Relaxed surfaces of LaSrSeO2H (R-3m)

Miller indices refer to the conventional cell with roughly a = 4.1 Å, c = 47.3 Å. A slab's termination, or an adsorbate's site, needn't be the most stable one. Unless it was free, the lattice is the bulk crystal's, which may come from another functional.

A (0001) slab (2 H, 2 La, 4 O, 2 Se and 2 Sr atoms), relaxed in r2SCAN+rVV10:
12
Lattice="4.0805 0 0 -2.0402 3.5338 0 0 0 30.7287" pbc="T T F"
H 0 0 7.836
O 0 0 8.798
Sr 2.04 1.178 9.868
Se 0 2.356 11.788
La 0 0 13.849
O 2.04 1.178 14.476
O 0 0 16.253
La 2.04 1.178 16.88
Se 0 2.356 18.941
Sr 0 0 20.861
O 2.04 1.178 21.931
H 2.04 1.178 22.893

A (0001) slab (4 H, 4 La, 8 O, 4 Se and 4 Sr atoms), relaxed in r2SCAN+rVV10 with the first 14 atoms held:
24
Lattice="4.0805 0 0 -2.0402 3.5338 0 0 0 46.3644" pbc="T T F"
O 2.04 1.178 14.475
O 0 0 16.254
La 2.04 1.178 16.877
Se 0 2.356 18.932
Sr 0 0 20.855
O 2.04 1.178 21.933
H 2.04 1.178 22.909
H 0 2.356 23.456
O 0 2.356 24.431
Sr 0 0 25.51
Se 2.04 1.178 27.433
La 0 2.356 29.487
O 0 0 30.111
O 0 2.356 31.89
H 0 0 7.836
O 0 0 8.798
Sr 2.04 1.178 9.868
Se 0 2.356 11.788
La 0 0 13.849
La 0 0 32.516
Se 2.04 1.178 34.577
Sr 0 2.356 36.497
O 0 0 37.566
H 0 0 38.528
